Relaxed structures: amorphous Si68Sr32 oxynitride with 26% N

A learned potential made each cell by melting and quenching, and DFT then relaxed it at 0 K.

A cell of the glass, with its volume free (N16O45Si28Sr13), relaxed in r2SCAN+rVV10:
102
Lattice="11.2433 0 0 0 11.2433 0 0 0 11.2433" pbc="T T T"
O 8.878 5.865 0.103
Si 3.999 9.576 0.137
O 0.544 3.295 0.207
O 7.699 3.702 0.286
O 4.76 8.052 0.322
O 3.271 3.761 0.45
Sr 7.554 8.156 0.521
O 6.161 5.828 0.639
Si 10.829 8.917 0.892
O 9.938 10.306 0.857
N 9.118 1.67 1.103
O 0.139 5.879 1.218
O 7.399 10.653 1.181
Si 9.828 6.143 1.446
Si 5.09 6.852 1.448
Si 8.87 0.117 1.643
O 3.726 5.965 1.589
O 9.748 7.842 1.566
O 3.269 9.858 1.593
O 1.078 0.423 1.95
Si 3.427 4.33 2.009
O 0.774 9.048 2.059
Si 1.874 10.337 2.262
Sr 11.239 3.36 2.438
Sr 7.236 3.36 2.722
N 9.144 5.321 2.718
N 5.825 7.523 2.784
N 4.616 3.586 2.88
O 2.065 4.422 2.867
O 5.713 1.154 3.012
Sr 1.696 6.775 3.175
O 8.904 11.179 3.208
Si 4.609 2.103 3.643
Sr 6.439 10.262 3.588
O 2.175 10.192 3.876
O 3.142 1.428 4.061
Si 9.318 5.662 4.323
Si 5.325 6.926 4.293
O 3.762 6.598 4.441
Sr 10.764 10.521 4.481
O 6.039 5.437 4.79
O 10.88 5.712 4.777
Si 2.649 0.126 4.952
O 8.46 4.354 5.049
O 5.168 2.536 5.224
N 8.364 6.809 5.209
N 8.389 9.669 5.369
Sr 3.468 4.388 5.5
O 7.003 0.791 5.557
N 5.922 8.018 5.559
Si 7.4 5.456 5.692
O 4.064 10.845 5.661
Si 7.701 8.247 5.857
N 1.395 0.255 6.027
O 9.655 0.774 6.044
O 1.154 4.041 6.075
Si 8.307 11.178 6.111
Si 0.321 5.388 6.304
O 1.26 6.781 6.319
Si 6.083 1.853 6.359
O 3.363 8.175 6.758
Si 4.949 8.242 6.971
O 6.95 2.892 7.25
Si 4.355 10.984 7.272
N 7.165 5.449 7.354
O 5.168 1.138 7.512
Sr 10.663 2.503 7.465
O 10.556 5.244 7.53
Si 1.938 7.743 7.461
N 7.72 8.251 7.645
Si 1.444 10.939 7.615
N 5.402 9.737 7.697
O 7.91 10.96 7.702
O 4.658 4.164 7.757
Si 6.233 4.171 8.008
N 1.152 9.227 7.964
O 3.02 11.172 8.146
O 5.319 7.145 8.17
Si 6.964 6.859 8.27
Si 7.002 9.734 8.339
O 0.297 0.383 8.541
Sr 9.936 9.73 8.7
N 1.97 7.071 9.016
O 2.011 4.174 9.465
O 6.39 4.312 9.637
O 9.381 2.469 9.693
Sr 3.859 5.643 9.731
Si 1.49 8.572 9.664
O 7.314 6.583 9.805
Sr 0.006 5.473 9.888
N 7.428 9.796 9.942
Sr 4.579 1.817 9.95
O 2.336 1.676 10.437
O 2.732 9.351 10.382
O 7.053 1.302 10.574
N 0.068 8.626 10.573
Si 1.987 3.205 10.745
Si 7.32 5.185 10.839
Sr 0.115 0.937 10.938
Si 8.395 2.287 10.941
Si 6.674 10.956 10.928
N 5.024 10.804 10.971

A cell of the glass, with its volume free (N16O45Si28Sr13), relaxed in r2SCAN+rVV10:
102
Lattice="11.3178 0 0 0 11.3178 0 0 0 11.3178" pbc="T T T"
Si 7.222 6.399 0.04
O 6.058 7.527 0.06
Si 9.58 10.675 0.101
N 7.937 9.807 0.371
O 5.439 1.322 0.511
N 10.538 9.285 0.478
Si 9.073 8.418 0.75
N 9.984 0.847 0.754
Sr 1.218 1.645 0.905
O 1.97 10.511 0.877
Sr 7.511 2.863 0.98
Si 3.505 10.12 1.047
Sr 11.015 6.117 1.206
N 7.009 5.335 1.36
O 3.826 8.619 1.571
O 0.397 3.764 1.919
N 1.875 6.768 1.938
Si 4.71 1.214 2.007
O 3.42 2.113 2.127
O 4.511 6.235 2.137
Sr 6.367 8.655 2.148
O 4.313 10.957 2.215
O 8.87 8.121 2.333
Si 9.883 1.077 2.422
Si 5.931 5.488 2.616
Si 3.277 7.344 2.572
O 9.412 2.692 2.713
Sr 2.678 4.35 2.816
O 8.503 0.287 2.907
O 6.02 1.398 3.011
Si 10.601 3.803 3.118
Sr 0.731 9.589 3.097
O 5.408 4.102 3.222
N 0.029 0.814 3.267
O 10.043 5.284 3.283
Si 7.112 0.319 3.7
O 6.429 6.543 3.9
O 6.461 10.232 3.951
N 3.641 7.687 4.202
O 11.275 3.227 4.518
Sr 9.165 7.229 4.473
Si 0.033 1.597 4.79
O 2.29 10.692 4.795
O 2.326 5.31 4.987
O 7.353 1.149 5.09
Sr 5.964 3.147 5.19
Sr 4.466 9.804 5.191
Si 3.34 6.495 5.341
O 11.174 8.576 5.299
O 9.962 1.007 5.46
Si 6.307 6.361 5.569
O 7.373 5.117 5.731
N 4.777 5.626 6.009
Si 8.606 1.505 6.071
O 8.577 3.107 6.101
N 1.064 1.425 6.197
Si 1.95 11.297 6.224
O 9.758 5.777 6.349
N 6.926 7.659 6.422
Si 8.692 4.637 6.615
Sr 0.712 5.502 6.721
O 2.718 7.234 6.748
Si 11.31 9.056 6.823
O 3.402 0.428 6.952
O 6.276 10.283 7.026
O 9.978 9.976 7.218
O 1.287 10.096 7.172
O 5.704 1.482 7.263
N 8.282 0.749 7.539
O 11.119 3.494 7.547
Si 4.571 4.759 7.528
Si 6.326 8.711 7.551
N 3.598 3.314 7.715
Si 4.156 1.634 7.759
Si 0.472 2.091 7.75
Si 6.687 0.315 7.884
O 6.036 4.204 7.912
O 4.735 8.452 7.851
O 0.02 7.905 7.971
O 8.485 4.675 8.23
Si 3.493 7.449 8.172
Si 9.623 11.227 8.209
O 10.889 0.879 8.402
O 4.033 5.909 8.554
Sr 9.073 7.157 8.588
O 7.232 8.809 8.938
O 1.57 2.159 9.01
Si 7.162 4.241 9.12
Si 2.979 2.916 9.396
N 4.054 1.503 9.466
O 2.702 7.873 9.472
N 6.402 11.27 9.542
N 9.159 10.629 9.698
O 6.844 5.605 9.927
O 7.296 2.945 9.979
Sr 1.008 9.44 9.955
Si 7.559 10.041 10.042
Si 5.05 0.515 10.433
O 2.924 3.94 10.585
O 4.294 10.469 10.971
Sr 3.915 6.314 11.055
N 8.825 7.018 11.128

A cell of the glass, with its volume free (N16O45Si28Sr13), relaxed in r2SCAN+rVV10:
102
Lattice="11.3322 0 0 0 11.3322 0 0 0 11.3322" pbc="T T T"
Sr 9.969 10.533 0.108
N 6.215 3.678 0.164
N 7.254 9.779 0.193
N 6.475 0.866 0.409
O 8.71 2.559 0.379
O 3.026 0.786 0.544
Si 0.179 6.019 0.567
O 6.257 6.458 0.712
Sr 4.343 8.237 0.725
Si 7.07 2.404 0.84
Sr 8.326 7.596 1.245
Sr 3.528 4.519 1.269
O 1.193 5.061 1.357
O 2.051 8.262 1.366
O 10.55 6.784 1.611
N 0.641 10.764 1.59
Si 6.908 10.849 1.554
Si 1.983 0.405 1.733
Sr 10.649 3.479 2.017
Si 1.361 9.355 2.233
N 8.469 11.099 2.249
O 1.62 1.883 2.378
O 7.354 2.309 2.504
O 2.842 10.681 2.743
N 5.637 10.717 2.673
Si 8.468 1.161 3.157
O 4.114 8.531 3.152
O 9.927 1.748 3.489
N 3.438 5.883 3.469
Si 4.317 10.141 3.468
O 0.705 8.932 3.624
Sr 0.526 6.514 3.742
O 9.813 4.82 3.838
Si 2.029 2.427 3.886
N 3.603 3.041 3.931
O 1.319 3.945 4.126
Si 4.285 7.199 4.064
Sr 5.491 1.595 4.151
O 5.925 7.019 4.184
Sr 10.991 10.987 4.267
Si 2.981 4.567 4.41
O 7.724 0.888 4.633
O 1.467 1.385 4.973
N 4.156 10.469 5.131
Si 9 4.727 5.192
O 7.883 5.846 5.349
O 8.421 3.235 5.568
Si 6.581 6.722 5.671
N 3.802 7.682 5.681
N 2.916 5.035 6.014
Si 8.036 1.716 6.072
Si 3.467 9.289 6.15
Sr 11.07 2.708 6.159
N 0.201 7.148 6.332
O 10.041 4.886 6.457
O 5.506 5.741 6.455
O 1.88 9.449 6.525
O 10.787 9.91 6.496
Sr 6.582 10.365 6.547
Si 3.954 6.259 6.601
O 6.856 7.982 6.586
N 9.35 0.906 6.71
O 6.544 1.709 6.729
Si 0.478 8.668 6.952
Sr 2.899 1.013 7.053
Si 11.036 5.883 7.289
Si 9.713 10.774 7.466
Si 2.501 4.652 7.64
O 4.128 9.692 7.621
O 0.866 4.75 7.756
O 8.533 9.782 7.787
O 0.791 1.632 7.943
O 3.212 3.304 8.077
N 3.366 6.102 8.195
O 0.37 8.535 8.597
N 10.147 6.223 8.768
Sr 5.487 2.795 8.862
O 10.559 10.994 8.868
Sr 7.651 8.002 8.966
Si 4.75 9.602 9.127
N 6.126 10.519 9.1
Si 0.286 0.837 9.198
O 3.882 1.07 9.313
O 9.125 3.506 9.275
O 4.976 7.97 9.441
O 5.705 5.464 9.561
Si 4.32 6.409 9.55
Si 10.907 7.584 9.644
O 8.216 0.858 9.79
Si 9.503 5.029 9.853
O 1.484 0.081 9.968
Si 9.158 2.135 10.198
Si 3.063 0.218 10.349
O 10.728 1.673 10.343
O 3.66 10.001 10.313
Si 6.94 11.113 10.439
O 8.098 5.636 10.463
O 9.718 8.301 10.465
O 0.673 6.921 10.641
O 3.615 6.202 10.948
Si 6.542 5.255 11.019
O 10.505 4.852 11.124

A cell of the glass, with its volume free (N16O45Si28Sr13), relaxed in r2SCAN+rVV10:
102
Lattice="11.3133 0 0 0 11.3133 0 0 0 11.3133" pbc="T T T"
N 3.877 4.274 0.087
O 9.976 9.664 0.149
Sr 2.125 2.268 0.513
O 6.924 0.418 0.699
O 2.063 6.177 0.894
N 9.186 4.703 1.129
O 11.197 2.49 1.42
O 10.215 7.463 1.382
Si 6.474 7.832 1.404
O 7.868 8.666 1.396
O 2.4 11.154 1.385
Si 9.513 9.007 1.542
Sr 2.641 8.742 1.626
O 5.253 8.831 1.835
Si 10.335 3.704 1.95
Si 9.803 5.989 1.984
Si 6.259 0.775 2.128
O 4.67 1.16 2.133
Sr 4.921 3.915 2.347
Si 1.595 5.418 2.353
O 6.406 6.603 2.439
N 11.219 5.173 2.518
N 2.438 4.039 2.635
Si 3.229 0.315 2.706
O 7.053 1.986 2.867
O 9.833 9.57 3.011
O 6.47 10.803 3.116
O 9.483 3.035 3.284
O 7.185 4.452 3.277
O 8.864 6.458 3.308
O 1.852 6.796 3.331
Si 5.258 9.689 3.287
N 2.327 1.352 3.625
N 3.748 10.241 3.577
Si 7.923 3.081 3.675
Si 7.323 6.024 3.686
Sr 11.193 1.129 3.882
Si 2.505 2.989 3.989
Sr 10.893 7.473 4.413
O 5.991 8.752 4.396
O 4.111 6.873 4.499
O 3.983 3.259 4.614
Si 2.517 6.821 4.892
O 1.12 3.202 4.959
Sr 8.176 10.033 5.048
N 6.779 6.356 5.216
Si 5.474 7.399 5.233
O 7.606 3.044 5.281
O 2.187 5.392 5.581
N 9.477 1.13 5.709
O 10.784 5.328 5.732
N 1.725 8.053 5.697
Si 0.828 4.5 5.92
Sr 2.755 10.665 6.039
O 9.474 8.042 6.172
O 0.51 0.092 6.29
Si 8.171 1.895 6.314
O 6.872 0.843 6.407
Sr 5.097 2.986 6.596
O 4.889 8.048 6.6
Si 10.388 0.368 6.962
Sr 8.675 6.015 7.103
O 9.383 10.31 7.132
Si 1.405 8.011 7.361
O 0.97 4.002 7.491
Si 9.932 8.826 7.546
O 6.551 9.79 7.481
Si 6.157 0.088 7.733
N 4.537 0.484 7.683
O 8.222 2.625 7.809
Si 5.663 8.483 7.963
N 0.211 8.968 8.027
O 1.221 6.537 8.097
O 2.78 8.583 8.053
N 10.23 0.931 8.575
Si 0.676 5.096 8.648
N 6.48 7.186 8.581
O 9.168 8.109 8.797
N 4.495 2.925 8.94
Si 8.7 1.414 8.982
N 7.177 0.496 9.091
Si 4.033 1.279 9.147
O 10.437 5.276 9.082
O 4.793 9.084 9.281
O 2.501 1.048 9.619
Si 3.323 8.343 9.563
Sr 0.697 10.897 9.839
O 6.022 5.006 9.934
Si 5.604 6.581 9.867
O 1.593 4.929 10.012
N 3.845 6.749 10.067
Sr 7.731 9.445 10.108
Sr 11.102 7.543 10.212
Si 5.013 3.705 10.294
Sr 8.415 4.315 10.255
O 5.006 0.746 10.405
O 8.391 1.978 10.481
Si 6.594 1.289 10.606
O 2.174 8.838 10.578
Si 2.888 5.506 10.887
O 6.173 2.843 11.155
O 6.288 7.313 11.22

A cell of the glass, with its volume free (N16O46Si28Sr14), relaxed in r2SCAN+rVV10:
104
Lattice="11.4559 0 0 0 11.4559 0 0 0 11.4559" pbc="T T T"
Si 1.06 8.463 0.033
O 6.383 9.454 0.255
Sr 8.068 5.23 0.399
Si 0.084 3.688 0.616
N 1.528 9.993 0.62
O 10.696 5.067 0.776
Si 4.881 9.132 0.905
O 1.614 3.912 1.067
N 9.502 7.417 1.222
Si 9.193 2.015 1.333
O 5.775 4.208 1.27
N 0.926 7.342 1.311
O 4.584 10.575 1.48
Si 10.933 6.547 1.606
O 10.782 2.644 1.696
Sr 3.781 5.424 1.843
Sr 10.672 10.127 1.832
O 9.059 0.52 1.916
O 4.863 7.93 1.997
O 5.751 1.602 2.148
N 8.151 3.14 2.145
Si 6.358 3.076 2.245
Sr 3.42 0.838 2.511
Sr 6.933 10.93 2.598
O 10.995 5.934 3.181
Sr 0.73 3.704 3.439
O 3.277 3.095 3.599
Si 4.945 7.927 3.656
Si 8.184 3.526 3.798
O 6.531 3.592 3.89
O 5.017 6.358 3.93
O 11.182 9.687 4.158
O 8.727 4.992 4.27
O 3.484 8.544 4.327
N 5.88 9.19 4.328
O 8.696 10.983 4.609
O 8.896 2.39 4.685
Si 10.206 5.734 4.677
Sr 1.16 7.777 4.695
N 3.913 11.251 5.123
O 1.475 2.234 5.157
Si 2.98 3.048 5.172
Si 4.436 9.667 5.178
N 10.092 7.216 5.331
Si 10.206 10.306 5.258
Si 8.996 0.972 5.469
N 11.191 4.66 5.473
N 10.647 0.505 5.611
O 2.733 4.612 5.6
Sr 6.501 5.592 5.604
Si 0.465 1.408 6.229
N 3.868 2.265 6.42
Si 3.405 0.601 6.484
Sr 7.221 9.995 6.499
O 8 0.92 6.713
N 9.683 9.505 6.66
Si 9.945 7.834 6.841
O 4.654 9.206 6.752
N 1.681 0.484 6.917
Si 11.267 4.154 7.041
O 11.099 2.534 7.066
Si 2.46 5.207 7.126
N 2.09 6.793 7.123
O 6.139 3.739 7.287
O 6.08 7.093 7.325
O 1.691 9.333 7.64
Si 4.704 3.13 7.666
O 8.793 6.983 7.709
O 1.263 4.301 7.829
O 3.745 4.527 7.967
O 11.174 7.771 8.002
Si 5.284 8.319 7.983
O 3.684 11.285 8.016
O 10.128 4.71 8.08
Si 2.077 10.819 8.098
Si 1.354 7.797 8.229
Sr 8.274 2.605 8.464
Si 9.147 5.818 8.795
O 4.15 7.539 8.866
Sr 10.355 10.248 8.946
O 10.198 1.108 9.005
N 6.213 9.367 8.969
O 4.693 2.382 9.109
Sr 5.681 5.521 9.24
O 7.968 4.878 9.341
O 1.421 11.031 9.535
N 1.731 7.793 9.956
O 9.755 6.555 10.114
Sr 4.789 0.114 10.248
Sr 2.565 3.446 10.163
Si 3.352 7.361 10.264
Si 6.927 8.647 10.331
O 8.572 8.965 10.399
Si 10.47 1.677 10.458
O 0.085 3.008 10.571
O 6.769 7.087 10.669
O 3.636 5.877 10.831
O 10.959 8.828 10.888
N 9.028 2.217 11.134
Si 9.629 7.877 11.075
O 3.945 8.6 11.167
Si 1.452 11.377 11.171
O 11.342 0.52 11.321
O 2.623 1.036 11.359

A cell of the glass, with its volume free (N16O45Si28Sr13), relaxed in r2SCAN+rVV10:
102
Lattice="11.1133 0 0 0 11.1133 0 0 0 11.1133" pbc="T T T"
O 4.904 0.851 0.037
N 8.559 5.509 0.033
O 1.963 7.721 0.115
Si 10.488 2.725 0.157
Sr 4.63 3.244 0.238
Si 7.565 6.928 0.31
N 7.16 3.041 0.359
Si 10.223 5.747 0.429
Si 9.715 8.58 0.423
N 11.085 4.265 0.793
Si 4.765 6.214 0.815
Sr 1.243 10.507 0.846
N 9.668 9.993 1.273
O 9.457 2.29 1.407
Si 4.753 0.301 1.547
N 10.298 7.173 1.451
Si 2.357 7.177 1.625
O 3.586 10.313 1.628
O 5.546 5.075 1.749
O 2.339 3.046 1.774
Si 7.99 2.996 1.823
N 4.012 7.339 1.833
Si 1.187 4.211 1.962
O 1.974 5.618 1.992
O 7.315 6.931 1.984
N 6.28 10.77 1.988
O 4.402 1.679 2.423
O 7.99 4.419 2.661
Si 6.802 5.54 2.77
O 1.396 7.881 2.773
O 0.051 0.146 2.887
Si 9.813 10.259 2.885
O 7.401 2.024 2.995
Si 3.156 2.445 3.106
Si 10.87 7.526 3.058
Si 7.049 0.45 3.218
Sr 5.774 8.584 3.236
O 0.595 3.949 3.433
O 8.508 10.918 3.639
O 2.197 1.366 3.874
N 10.339 8.943 3.874
O 3.606 3.586 4.099
O 10.495 6.342 4.125
Si 0.756 0.73 4.212
N 6.161 6 4.221
Sr 3.544 5.93 4.319
O 6.124 0.504 4.571
O 10.771 1.829 4.663
Si 0.088 3.387 4.855
O 0.981 10.619 5.243
O 9.791 4.119 5.299
Si 11.041 9.289 5.445
Si 9.857 5.776 5.557
N 5.241 9.163 5.636
Si 6.72 5.655 5.778
O 1.088 8.157 5.84
Sr 7.984 2.072 5.869
O 8.313 6.233 5.896
Si 5.499 10.811 5.865
O 1.164 3.486 5.996
Sr 3.385 2.905 6.431
N 6.537 4.119 6.406
O 4.231 0.493 6.489
O 2.517 6.02 6.504
N 10.019 9.66 6.68
O 5.765 6.649 6.763
N 10.789 6.075 6.908
Si 1.179 6.852 6.949
O 6.818 11.048 6.864
Si 5.596 8.262 7.016
O 9.809 1.436 7.252
Sr 2.464 9.803 7.322
O 7.087 8.656 7.693
Si 10.057 11.02 7.673
Sr 11.021 3.475 8.037
Si 6.347 3.647 8.014
O 6.866 2.147 8.247
O 4.47 8.439 8.181
Si 7.251 10.218 8.198
Sr 9.248 7.658 8.252
O 2.056 2.08 8.45
O 4.76 3.686 8.516
N 1.545 7.573 8.47
O 0.392 11.046 8.473
Sr 3.894 6.049 8.551
O 8.762 10.59 8.717
Sr 4.69 1.143 8.824
O 7.229 4.596 9.085
Si 1.355 0.954 9.389
O 6.256 10.46 9.415
O 2.516 10.945 9.787
O 9.456 3.269 10.047
Si 0.871 7.554 9.966
O 11.019 6.221 10.152
Si 8.005 4.047 10.412
O 10.936 8.776 10.366
Sr 4.456 9.259 10.556
N 0.433 1.591 10.686
N 8.306 8.219 10.719
O 3.802 5.461 10.904
Sr 7.821 0.345 11.01
O 5.956 6.891 10.959
